Relaxed structures from a DFT study of the Σ57 (871)[-111] symmetric tilt grain boundary in bcc W

They can include metastable forms and reference structures, such as a clean host or a free molecule. Learned potentials proposed many of the starting structures, and made any amorphous part.

One form of the boundary (W114), relaxed in r2SCAN:
114
Lattice="2.7444 0 0 0 19.535 0 0 0 34.2638" pbc="T T T"
W 0.194 15.652 0.284
W 2.018 18.25 0.656
W 1.128 1.3 0.982
W 0.251 3.858 1.217
W 2.107 6.418 1.366
W 1.195 9 1.554
W 0.254 11.582 1.91
W 1.998 14.064 2.361
W 1.05 16.63 2.643
W 0.174 19.315 3.065
W 2.077 2.379 3.4
W 1.227 4.944 3.565
W 0.331 7.512 3.628
W 2.171 10.094 3.844
W 1.028 12.445 4.555
W 0.064 14.969 4.755
W 1.866 17.576 4.918
W 1.117 0.942 5.524
W 0.375 3.596 5.844
W 2.239 6.218 5.827
W 1.307 8.794 5.791
W 1.747 13.363 7.037
W 0.867 15.985 7.054
W 2.679 18.561 7.09
W 2.489 10.71 7.357
W 0.494 7.808 7.963
W 1.437 5.201 8.126
W 2.401 2.678 8.326
W 0.799 0.327 9.037
W 2.599 14.711 9.316
W 1.704 17.28 9.253
W 0.705 12.147 9.481
W 1.546 9.548 9.816
W 2.422 6.862 10.238
W 0.626 4.296 10.52
W 1.626 1.815 10.971
W 2.568 18.768 11.327
W 0.735 16.185 11.515
W 1.623 13.626 11.664
W 2.5 11.067 11.899
W 0.646 8.482 12.225
W 1.566 5.885 12.597
W 2.513 3.34 12.982
W 0.71 0.771 13.353
W 1.628 17.725 13.641
W 2.53 15.155 13.835
W 0.676 12.596 14.027
W 1.58 10.03 14.288
W 2.495 7.452 14.623
W 0.686 4.884 15.006
W 1.621 2.315 15.39
W 2.537 19.273 15.725
W 0.696 16.706 15.986
W 1.587 14.147 16.178
W 2.489 11.577 16.372
W 0.662 8.996 16.66
W 1.604 6.427 17.031
W 2.55 3.883 17.416
W 0.726 1.285 17.788
W 1.617 18.235 18.114
W 2.494 15.677 18.349
W 0.638 13.117 18.498
W 1.549 10.535 18.686
W 2.49 7.953 19.042
W 0.746 5.471 19.493
W 1.695 2.905 19.775
W 2.57 0.22 20.197
W 0.667 17.156 20.532
W 1.517 14.591 20.697
W 2.413 12.023 20.76
W 0.573 9.441 20.976
W 1.716 7.089 21.687
W 2.68 4.566 21.887
W 0.878 1.959 22.05
W 1.628 18.593 22.656
W 1.437 10.741 22.923
W 0.505 13.317 22.958
W 2.369 15.939 22.976
W 0.065 0.974 24.222
W 1.878 3.55 24.186
W 0.997 6.172 24.169
W 0.255 8.825 24.489
W 2.251 11.727 25.095
W 1.308 14.334 25.258
W 0.344 16.857 25.457
W 1.945 19.208 26.169
W 1.041 2.255 26.385
W 0.145 4.824 26.448
W 2.039 7.388 26.613
W 1.198 9.987 26.948
W 0.323 12.672 27.37
W 2.118 15.239 27.651
W 1.118 17.72 28.103
W 0.177 0.767 28.459
W 2.01 3.35 28.647
W 1.121 5.909 28.796
W 0.245 8.468 29.031
W 2.099 11.053 29.357
W 1.178 13.65 29.729
W 0.231 16.195 30.114
W 2.034 18.763 30.485
W 1.117 1.81 30.773
W 0.215 4.38 30.967
W 2.068 6.939 31.159
W 1.165 9.505 31.419
W 0.249 12.083 31.755
W 2.058 14.651 32.138
W 1.123 17.22 32.522
W 0.208 0.262 32.857
W 2.048 2.829 33.118
W 1.157 5.388 33.309
W 0.256 7.958 33.504
W 2.082 10.539 33.792
W 1.141 13.108 34.163

One form of the boundary (W112), relaxed in r2SCAN:
112
Lattice="2.7444 0 0 0 19.535 0 0 0 33.5692" pbc="T T T"
W 0.238 15.888 0.369
W 2.077 18.445 0.741
W 1.184 1.45 1.038
W 0.284 4.006 1.23
W 2.113 6.595 1.393
W 1.188 9.193 1.64
W 0.24 11.768 1.988
W 2.034 14.308 2.369
W 1.128 16.917 2.806
W 0.263 19.474 3.201
W 2.142 2.49 3.424
W 1.24 5.067 3.522
W 0.311 7.658 3.663
W 2.104 10.246 3.989
W 1.081 12.702 4.453
W 0.116 15.244 4.717
W 2.048 17.97 5.295
W 1.277 1.043 5.699
W 0.389 3.651 5.74
W 2.206 6.218 5.754
W 1.278 8.778 5.912
W 0.109 11.082 6.679
W 1.863 13.57 6.85
W 0.88 16.118 6.972
W 0.411 7.573 7.899
W 1.377 5.026 7.975
W 2.325 2.48 8.056
W 0.551 19.513 8.181
W 1.728 17.208 9.036
W 2.645 14.655 9.136
W 0.798 12.059 9.154
W 1.561 9.44 9.506
W 2.349 6.625 10.094
W 0.556 4.049 10.286
W 1.521 1.539 10.492
W 2.543 18.642 10.979
W 0.734 16.057 11.28
W 1.642 13.474 11.405
W 2.509 10.908 11.6
W 0.624 8.321 11.96
W 1.513 5.659 12.378
W 2.452 3.095 12.666
W 0.662 0.592 13.017
W 1.597 17.575 13.337
W 2.515 14.991 13.559
W 0.674 12.416 13.744
W 1.569 9.847 14.008
W 2.469 7.256 14.358
W 0.643 4.659 14.738
W 1.571 2.109 15.095
W 2.494 19.104 15.425
W 0.659 16.545 15.679
W 1.568 13.967 15.873
W 2.481 11.383 16.089
W 0.653 8.8 16.39
W 1.581 6.22 16.753
W 2.506 3.647 17.154
W 0.667 1.09 17.525
W 1.561 18.085 17.823
W 2.46 15.529 18.015
W 0.632 12.94 18.178
W 1.556 10.342 18.424
W 2.504 7.767 18.773
W 0.71 5.227 19.154
W 1.616 2.618 19.591
W 2.482 0.061 19.985
W 0.602 17.045 20.209
W 1.505 14.468 20.306
W 2.433 11.877 20.448
W 0.64 9.289 20.774
W 1.663 6.833 21.237
W 2.629 4.291 21.501
W 0.697 1.565 22.08
W 0.538 13.317 22.539
W 2.356 15.884 22.524
W 1.468 18.492 22.483
W 1.466 10.757 22.696
W 2.635 8.453 23.463
W 0.882 5.965 23.634
W 1.865 3.417 23.757
W 2.334 11.962 24.683
W 1.368 14.509 24.76
W 0.42 17.055 24.841
W 2.194 0.022 24.966
W 1.016 2.327 25.821
W 0.1 4.88 25.92
W 1.946 7.476 25.939
W 1.183 10.095 26.291
W 0.396 12.91 26.878
W 2.188 15.486 27.071
W 1.224 17.996 27.277
W 0.201 0.893 27.763
W 2.01 3.478 28.064
W 1.103 6.06 28.19
W 0.236 8.627 28.385
W 2.12 11.213 28.744
W 1.231 13.876 29.163
W 0.292 16.44 29.451
W 2.083 18.943 29.802
W 1.148 1.96 30.122
W 0.229 4.544 30.344
W 2.07 7.119 30.529
W 1.176 9.688 30.793
W 0.275 12.279 31.142
W 2.101 14.876 31.522
W 1.173 17.426 31.879
W 0.251 0.431 32.21
W 2.085 2.99 32.463
W 1.176 5.568 32.658
W 0.263 8.152 32.874
W 2.091 10.735 33.174
W 1.163 13.315 33.537

One form of the boundary (W106), relaxed in r2SCAN:
106
Lattice="2.7444 0 0 0 19.535 0 0 0 31.8246" pbc="T T T"
W 1.223 15.448 0.148
W 0.295 18.061 0.501
W 2.116 1.114 0.906
W 1.221 3.659 1.323
W 0.334 6.189 1.66
W 2.187 8.734 1.866
W 1.272 11.298 2
W 0.335 13.885 2.18
W 2.139 16.5 2.481
W 1.191 19.102 2.878
W 0.274 2.139 3.381
W 2.145 4.67 3.825
W 1.275 7.205 4.084
W 0.377 9.769 4.192
W 2.199 12.346 4.277
W 1.26 14.94 4.451
W 0.293 17.538 4.825
W 2.025 0.496 5.31
W 1.186 3.144 5.92
W 0.387 5.717 6.369
W 2.24 8.331 6.438
W 1.327 10.909 6.467
W 0.389 13.461 6.504
W 2.205 16.01 6.705
W 1.022 18.317 7.423
W 2.737 1.275 7.636
W 0.468 9.661 8.72
W 2.277 12.213 8.689
W 1.317 14.742 8.652
W 1.396 7.082 8.752
W 2.367 4.506 8.855
W 0.786 2.161 9.809
W 1.694 19.128 9.882
W 2.452 16.531 10.282
W 0.482 13.754 10.826
W 1.416 11.171 10.95
W 2.352 8.616 11.039
W 0.56 6.088 11.176
W 1.589 3.632 11.698
W 2.519 0.994 12.057
W 0.645 17.974 12.339
W 1.496 15.407 12.732
W 2.367 12.774 13.095
W 0.537 10.201 13.259
W 1.477 7.655 13.405
W 2.433 5.134 13.695
W 0.636 2.534 14.052
W 1.55 19.464 14.414
W 2.438 16.905 14.78
W 0.578 14.351 15.147
W 1.473 11.788 15.423
W 2.386 9.23 15.59
W 0.575 6.675 15.78
W 1.522 4.087 16.061
W 2.449 1.474 16.413
W 0.629 18.421 16.818
W 1.524 15.876 17.235
W 2.41 13.345 17.572
W 0.557 10.801 17.778
W 1.473 8.237 17.913
W 2.409 5.649 18.092
W 0.605 3.035 18.394
W 1.553 0.433 18.791
W 2.471 17.396 19.293
W 0.6 14.865 19.737
W 1.47 12.33 19.996
W 2.368 9.766 20.104
W 0.546 7.189 20.189
W 1.484 4.595 20.364
W 2.451 1.996 20.737
W 0.72 19.039 21.222
W 1.559 16.391 21.832
W 0.504 11.204 22.35
W 2.358 13.818 22.281
W 2.355 6.074 22.417
W 1.418 8.626 22.379
W 0.539 3.525 22.617
W 1.722 1.218 23.335
W 0.007 18.259 23.549
W 1.427 4.793 24.564
W 0.467 7.322 24.601
W 2.277 9.874 24.633
W 1.348 12.453 24.664
W 0.377 15.029 24.768
W 1.958 17.374 25.721
W 1.05 0.407 25.795
W 0.293 3.004 26.195
W 2.262 5.781 26.738
W 1.329 8.364 26.862
W 0.393 10.919 26.951
W 2.184 13.447 27.089
W 1.155 15.903 27.61
W 0.225 18.541 27.969
W 2.1 1.561 28.251
W 1.249 4.128 28.644
W 0.378 6.761 29.007
W 2.207 9.334 29.171
W 1.267 11.88 29.318
W 0.311 14.401 29.608
W 2.109 17.001 29.964
W 1.195 0.071 30.326
W 0.307 2.63 30.693
W 2.166 5.184 31.06
W 1.272 7.747 31.336
W 0.358 10.304 31.502
W 2.17 12.86 31.693

One form of the boundary (W226), relaxed in r2SCAN:
226
Lattice="5.4888 0 0 0 19.535 0 0 0 33.9782" pbc="T T T"
W 1.08 12.662 0
W 3.824 12.667 0.002
W 0.133 15.198 0.234
W 2.873 15.204 0.24
W 1.977 17.849 0.55
W 4.674 17.793 0.467
W 1.12 1.021 0.991
W 3.865 1.01 0.994
W 0.311 3.593 1.266
W 3.056 3.599 1.256
W 2.162 6.173 1.316
W 4.908 6.175 1.312
W 1.261 8.749 1.483
W 4.004 8.747 1.484
W 0.11 11.084 2.246
W 2.858 11.088 2.242
W 1.89 13.592 2.419
W 4.636 13.604 2.418
W 0.974 16.158 2.528
W 3.699 16.172 2.536
W 5.488 18.696 2.643
W 2.84 18.955 2.896
W 0.401 7.53 3.477
W 3.143 7.529 3.479
W 2.291 2.363 3.596
W 4.967 2.385 3.633
W 1.345 4.95 3.559
W 4.091 4.965 3.555
W 0.815 0.298 4.614
W 0.834 12.081 4.733
W 3.581 12.084 4.733
W 2.701 14.702 4.728
W 5.44 14.714 4.726
W 1.788 17.273 4.737
W 4.516 17.31 4.726
W 1.578 9.438 5.096
W 4.322 9.432 5.099
W 2.359 6.636 5.704
W 5.104 6.636 5.702
W 0.57 4.095 5.936
W 3.321 4.071 5.927
W 4.328 1.606 6.292
W 1.641 1.679 6.477
W 5.324 18.649 6.808
W 2.609 18.684 6.762
W 0.793 16.068 6.936
W 3.536 16.072 6.937
W 1.691 13.49 7.013
W 4.438 13.495 7.011
W 2.545 10.93 7.206
W 5.288 10.928 7.207
W 0.651 8.357 7.583
W 3.394 8.354 7.583
W 1.543 5.723 8.028
W 4.288 5.724 8.025
W 2.505 3.197 8.415
W 5.228 3.176 8.38
W 0.709 0.634 8.798
W 3.466 0.634 8.782
W 1.664 17.582 9.042
W 4.4 17.573 9.06
W 2.575 14.993 9.212
W 5.32 14.994 9.218
W 0.719 12.433 9.384
W 3.464 12.434 9.384
W 1.604 9.886 9.657
W 4.348 9.885 9.658
W 2.5 7.323 10.02
W 5.245 7.324 10.02
W 0.678 4.749 10.419
W 3.428 4.753 10.423
W 1.616 2.181 10.797
W 4.362 2.178 10.795
W 2.55 19.125 11.115
W 5.295 19.12 11.125
W 0.723 16.539 11.361
W 3.464 16.54 11.361
W 4.367 13.972 11.549
W 1.622 13.971 11.55
W 2.524 11.412 11.769
W 5.268 11.411 11.769
W 0.687 8.857 12.078
W 3.43 8.857 12.078
W 1.611 6.303 12.444
W 4.355 6.304 12.445
W 2.541 3.736 12.818
W 5.285 3.736 12.82
W 0.72 1.138 13.169
W 3.466 1.141 13.167
W 1.628 18.087 13.475
W 4.37 18.088 13.472
W 2.525 15.524 13.701
W 5.269 15.525 13.701
W 0.683 12.958 13.885
W 3.427 12.958 13.887
W 1.594 10.386 14.143
W 4.338 10.385 14.142
W 2.528 7.83 14.495
W 5.273 7.831 14.495
W 0.729 5.308 14.861
W 3.474 5.305 14.862
W 1.666 2.727 15.169
W 4.402 2.719 15.189
W 5.299 0.088 15.549
W 2.562 0.086 15.553
W 0.685 17.045 15.852
W 3.431 17.046 15.86
W 1.567 14.486 16.033
W 4.311 14.484 16.031
W 2.474 11.909 16.194
W 5.217 11.908 16.196
W 0.661 9.332 16.526
W 3.406 9.33 16.525
W 1.665 6.868 16.992
W 4.409 6.872 16.99
W 2.616 4.331 17.229
W 5.356 4.337 17.223
W 0.815 1.742 17.456
W 3.512 1.686 17.539
W 1.624 18.525 17.983
W 4.368 18.514 17.98
W 2.433 15.936 18.245
W 0.581 13.36 18.301
W 3.327 13.362 18.305
W 5.178 15.942 18.255
W 1.485 10.788 18.473
W 4.228 10.786 18.472
W 2.631 8.447 19.232
W 5.379 8.451 19.236
W 0.852 5.931 19.407
W 3.599 5.943 19.408
W 1.789 3.363 19.525
W 4.515 3.377 19.517
W 0.001 0.839 19.633
W 2.649 0.58 19.885
W 2.346 12.006 20.468
W 5.088 12.005 20.466
W 1.398 14.57 20.544
W 4.144 14.585 20.548
W 0.522 17.15 20.622
W 3.197 17.172 20.585
W 4.674 19.237 21.603
W 0.973 2.225 21.715
W 3.701 2.262 21.726
W 0.048 4.821 21.715
W 2.788 4.833 21.717
W 1.908 7.45 21.722
W 4.655 7.453 21.722
W 1.167 10.103 22.089
W 3.911 10.097 22.085
W 0.385 12.899 22.692
W 3.129 12.899 22.693
W 4.919 15.44 22.925
W 2.168 15.464 22.916
W 1.161 17.929 23.281
W 3.848 17.856 23.466
W 0.165 0.886 23.797
W 2.879 0.851 23.751
W 1.952 3.462 23.926
W 4.696 3.467 23.925
W 1.051 6.04 24.001
W 3.798 6.045 24.002
W 0.201 8.607 24.196
W 2.944 8.605 24.195
W 2.095 11.181 24.572
W 4.838 11.178 24.572
W 1.201 13.811 25.014
W 3.946 13.812 25.017
W 2.984 16.338 25.404
W 0.261 16.359 25.369
W 2.023 18.901 25.772
W 4.78 18.901 25.787
W 1.089 1.962 26.049
W 3.825 1.953 26.032
W 0.169 4.541 26.207
W 2.914 4.542 26.201
W 2.025 7.101 26.373
W 4.769 7.102 26.374
W 1.141 9.649 26.647
W 3.885 9.649 26.646
W 0.244 12.211 27.009
W 2.989 12.212 27.009
W 2.061 14.782 27.412
W 4.811 14.786 27.408
W 1.127 17.357 27.784
W 3.873 17.354 27.786
W 0.194 0.415 28.114
W 2.939 0.41 28.104
W 2.025 2.995 28.35
W 4.766 2.996 28.35
W 1.122 5.563 28.538
W 3.867 5.564 28.539
W 0.221 8.124 28.758
W 2.965 8.123 28.758
W 2.059 10.678 29.067
W 4.802 10.678 29.067
W 1.134 13.231 29.434
W 3.878 13.232 29.433
W 0.204 15.799 29.809
W 2.948 15.799 29.807
W 2.023 18.394 30.156
W 4.769 18.397 30.158
W 1.119 1.447 30.461
W 3.861 1.448 30.464
W 0.22 4.01 30.69
W 2.964 4.011 30.69
W 2.062 6.577 30.876
W 4.806 6.577 30.875
W 1.151 9.15 31.132
W 3.895 9.149 31.132
W 0.216 11.704 31.484
W 2.961 11.705 31.484
W 4.76 14.227 31.85
W 2.015 14.23 31.851
W 1.087 16.816 32.178
W 3.822 16.808 32.158
W 0.19 19.447 32.538
W 2.927 19.449 32.542
W 2.058 2.489 32.849
W 4.804 2.49 32.841
W 3.922 5.049 33.022
W 1.177 5.051 33.02
W 0.272 7.627 33.185
W 3.015 7.626 33.183
W 2.083 10.205 33.514
W 4.827 10.203 33.515

One form of the boundary (W102), relaxed in r2SCAN:
102
Lattice="2.7444 0 0 0 19.535 0 0 0 30.7651" pbc="T T T"
W 0.861 9.207 0.028
W 2.685 11.838 0.176
W 1.746 14.434 0.386
W 0.805 16.972 0.764
W 2.63 19.511 1.242
W 1.73 2.499 1.673
W 0.833 5.04 1.953
W 2.681 7.618 2.133
W 1.772 10.237 2.282
W 0.843 12.86 2.461
W 2.651 15.458 2.778
W 1.719 18.026 3.249
W 0.803 1.002 3.77
W 2.654 3.519 4.126
W 1.764 6.071 4.313
W 0.86 8.66 4.416
W 2.688 11.268 4.524
W 1.759 13.895 4.754
W 0.812 16.498 5.18
W 2.59 19.022 5.838
W 1.71 1.999 6.328
W 0.85 4.563 6.55
W 2.702 7.162 6.621
W 1.794 9.753 6.663
W 0.867 12.334 6.735
W 2.695 14.943 7.046
W 1.548 17.326 7.719
W 0.738 0.424 8.465
W 2.697 3.091 8.852
W 1.811 5.768 8.87
W 0.905 8.385 8.868
W 2.73 10.962 8.862
W 1.792 13.497 8.876
W 2.15 17.866 10.148
W 0.153 15.266 10.48
W 0.918 12.419 10.987
W 0.026 7.188 11.111
W 1.846 9.806 11.059
W 0.949 4.576 11.183
W 1.893 2.018 11.362
W 0.235 19.167 12.152
W 1.077 16.624 12.547
W 1.916 14.06 12.876
W 0.039 11.37 13.175
W 0.957 8.73 13.292
W 1.888 6.118 13.412
W 0.082 3.557 13.612
W 1.064 1.08 14.125
W 1.961 18.078 14.594
W 0.099 15.538 14.956
W 0.982 12.961 15.209
W 1.883 10.328 15.411
W 0.06 7.697 15.559
W 0.999 5.101 15.769
W 1.939 2.563 16.147
W 0.114 0.024 16.625
W 1.015 17.036 17.056
W 1.912 14.495 17.336
W 0.063 11.917 17.516
W 0.972 9.298 17.664
W 1.901 6.675 17.843
W 0.093 4.077 18.161
W 1.025 1.509 18.632
W 1.941 18.532 19.153
W 0.09 16.016 19.508
W 0.981 13.464 19.695
W 1.884 10.875 19.799
W 0.057 8.266 19.907
W 0.986 5.64 20.137
W 1.933 3.037 20.563
W 0.154 0.513 21.22
W 1.035 17.536 21.711
W 1.895 14.972 21.932
W 0.951 9.782 22.045
W 0.042 12.373 22.004
W 1.878 7.201 22.118
W 0.049 4.592 22.428
W 1.196 2.209 23.102
W 2.006 19.111 23.847
W 0.015 8.573 24.244
W 0.047 16.444 24.235
W 0.952 6.038 24.259
W 1.84 11.15 24.25
W 0.933 13.767 24.253
W 0.595 1.669 25.53
W 2.591 4.269 25.862
W 1.826 7.116 26.369
W 0.899 9.729 26.441
W 2.719 12.347 26.493
W 1.795 14.959 26.565
W 0.852 17.517 26.744
W 2.51 0.368 27.534
W 1.667 2.911 27.93
W 0.828 5.474 28.258
W 2.706 8.165 28.558
W 1.787 10.805 28.674
W 0.857 13.417 28.794
W 2.662 15.978 28.994
W 1.68 18.455 29.508
W 0.783 1.457 29.977
W 2.645 3.997 30.339
W 1.762 6.574 30.592

The cleaved cell (W114), relaxed in r2SCAN:
114
Lattice="2.7444 0 0 0 19.535 0 0 0 47.2638" pbc="T T F"
W 0.594 7.815 6.903
W 1.54 5.312 7.155
W 2.507 2.79 7.454
W 0.664 0.252 7.769
W 1.584 17.247 8.052
W 2.491 14.702 8.31
W 0.658 12.115 8.574
W 1.594 9.536 8.74
W 2.502 6.917 9.117
W 0.667 4.338 9.447
W 1.588 1.777 9.771
W 2.499 18.761 10.072
W 0.665 16.207 10.34
W 1.583 13.646 10.585
W 2.522 11.072 10.839
W 0.69 8.498 11.139
W 1.586 5.9 11.51
W 2.504 3.323 11.843
W 0.677 0.763 12.167
W 1.586 17.744 12.459
W 2.49 15.184 12.71
W 0.654 12.612 12.943
W 1.579 10.03 13.209
W 2.498 7.45 13.532
W 0.69 4.873 13.883
W 1.608 2.306 14.237
W 2.513 19.277 14.562
W 0.668 16.726 14.839
W 1.568 14.172 15.061
W 2.48 11.593 15.274
W 0.661 9 15.561
W 1.605 6.422 15.913
W 2.544 3.874 16.281
W 0.713 1.281 16.643
W 1.595 18.242 16.973
W 2.472 15.69 17.219
W 0.619 13.127 17.383
W 1.537 10.536 17.581
W 2.483 7.947 17.931
W 0.739 5.462 18.367
W 1.685 2.898 18.638
W 2.557 0.223 19.06
W 0.653 17.167 19.403
W 2.4 12.028 19.644
W 1.502 14.6 19.574
W 0.566 9.439 19.864
W 1.713 7.086 20.563
W 2.676 4.565 20.756
W 0.87 1.962 20.914
W 1.607 18.591 21.532
W 1.427 10.749 21.809
W 0.495 13.319 21.838
W 2.356 15.942 21.851
W 0.986 6.179 23.044
W 0.055 0.985 23.086
W 1.872 3.558 23.059
W 0.241 8.83 23.376
W 2.244 11.721 23.984
W 1.304 14.324 24.138
W 0.343 16.842 24.329
W 1.937 19.199 25.022
W 1.032 2.258 25.248
W 0.134 4.831 25.325
W 2.029 7.394 25.502
W 1.185 9.981 25.847
W 0.315 12.656 26.264
W 2.117 15.22 26.531
W 1.116 17.707 26.957
W 0.171 0.765 27.308
W 2.001 3.359 27.513
W 1.11 5.921 27.685
W 0.232 8.471 27.937
W 2.09 11.042 28.266
W 1.175 13.628 28.621
W 0.232 16.176 28.975
W 2.033 18.752 29.325
W 1.108 1.812 29.614
W 0.197 4.392 29.838
W 2.044 6.948 30.068
W 1.147 9.5 30.346
W 0.242 12.064 30.668
W 2.067 14.635 31.014
W 1.139 17.213 31.359
W 0.216 0.266 31.673
W 2.038 2.849 31.949
W 1.132 5.415 32.198
W 0.225 7.972 32.456
W 2.06 10.526 32.747
W 1.145 13.089 33.068
W 0.226 15.662 33.399
W 2.043 18.246 33.726
W 1.131 1.289 34.031
W 0.213 3.862 34.308
W 2.048 6.429 34.562
W 1.138 8.991 34.836
W 0.225 11.55 35.134
W 2.048 14.115 35.446
W 1.131 16.694 35.76
W 0.238 19.291 36.117
W 2.073 2.323 36.411
W 1.134 4.892 36.676
W 0.219 7.451 36.941
W 2.05 10.009 37.222
W 1.135 12.566 37.519
W 0.211 15.132 37.832
W 2.049 17.712 38.148
W 1.145 0.791 38.515
W 0.206 3.364 38.681
W 2.047 5.947 38.963
W 1.143 8.494 39.236
W 0.214 11.04 39.521
W 2.053 13.585 39.831
W 1.083 16.109 40.119
W 0.141 18.611 40.361

The cleaved cell (W114), relaxed in r2SCAN:
114
Lattice="2.7444 0 0 0 19.535 0 0 0 47.2638" pbc="T T F"
W 1.518 5.248 6.678
W 2.46 2.751 6.931
W 0.681 0.24 7.222
W 1.575 17.242 7.52
W 2.505 14.697 7.784
W 0.673 12.14 8.037
W 1.583 9.542 8.32
W 2.523 6.964 8.51
W 0.684 4.353 8.898
W 1.589 1.783 9.228
W 2.505 18.763 9.539
W 0.668 16.211 9.81
W 1.585 13.649 10.06
W 2.505 11.077 10.312
W 0.707 8.497 10.593
W 1.619 5.927 10.917
W 2.512 3.337 11.303
W 0.678 0.771 11.628
W 1.592 17.751 11.924
W 2.496 15.194 12.177
W 0.662 12.622 12.418
W 1.582 10.035 12.67
W 2.513 7.452 12.98
W 0.691 4.886 13.33
W 1.615 2.316 13.692
W 2.519 19.288 14.021
W 0.673 16.734 14.305
W 1.57 14.178 14.527
W 2.489 11.597 14.743
W 0.666 9.004 15.018
W 1.612 6.43 15.369
W 2.552 3.885 15.729
W 0.719 1.293 16.101
W 1.6 18.253 16.434
W 2.479 15.698 16.684
W 0.623 13.134 16.846
W 1.544 10.541 17.044
W 2.489 7.953 17.388
W 0.745 5.469 17.822
W 1.689 2.907 18.092
W 2.56 0.232 18.521
W 0.656 17.174 18.863
W 1.507 14.606 19.038
W 2.405 12.034 19.106
W 0.571 9.444 19.324
W 1.718 7.093 20.022
W 2.68 4.575 20.214
W 0.876 1.973 20.371
W 1.609 18.597 20.991
W 1.431 10.754 21.269
W 0.5 13.324 21.301
W 2.358 15.948 21.312
W 0.058 0.996 22.543
W 1.874 3.567 22.515
W 0.988 6.187 22.504
W 0.243 8.837 22.84
W 2.246 11.724 23.446
W 1.307 14.327 23.599
W 0.346 16.846 23.792
W 1.94 19.206 24.477
W 1.033 2.266 24.705
W 0.136 4.838 24.784
W 2.031 7.4 24.964
W 1.188 9.987 25.309
W 0.317 12.66 25.727
W 2.121 15.225 25.99
W 1.117 17.715 26.414
W 0.173 0.771 26.763
W 2.003 3.366 26.973
W 1.111 5.928 27.147
W 0.233 8.478 27.401
W 2.093 11.047 27.728
W 1.177 13.634 28.084
W 0.235 16.182 28.431
W 2.036 18.76 28.782
W 1.112 1.82 29.072
W 0.197 4.4 29.299
W 2.046 6.955 29.534
W 1.148 9.506 29.814
W 0.245 12.069 30.13
W 2.067 14.641 30.474
W 1.141 17.218 30.814
W 0.216 0.27 31.129
W 2.036 2.854 31.407
W 1.131 5.42 31.667
W 0.225 7.978 31.925
W 2.061 10.534 32.218
W 1.151 13.098 32.529
W 0.229 15.672 32.857
W 2.046 18.254 33.179
W 1.134 1.299 33.486
W 0.219 3.87 33.774
W 2.042 6.439 34.031
W 1.146 8.999 34.304
W 0.22 11.559 34.605
W 2.051 14.124 34.904
W 1.134 16.704 35.217
W 0.243 19.297 35.568
W 2.078 2.322 35.87
W 1.107 4.894 36.128
W 0.218 7.463 36.412
W 2.078 10.035 36.679
W 1.135 12.59 36.988
W 0.215 15.147 37.293
W 2.053 17.725 37.604
W 1.158 0.785 37.969
W 0.237 3.359 38.133
W 2.064 5.913 38.518
W 1.12 8.527 38.801
W 0.195 11.076 38.982
W 2.051 13.62 39.302
W 1.094 16.132 39.581
W 0.146 18.626 39.82
W 0.223 7.009 40.585
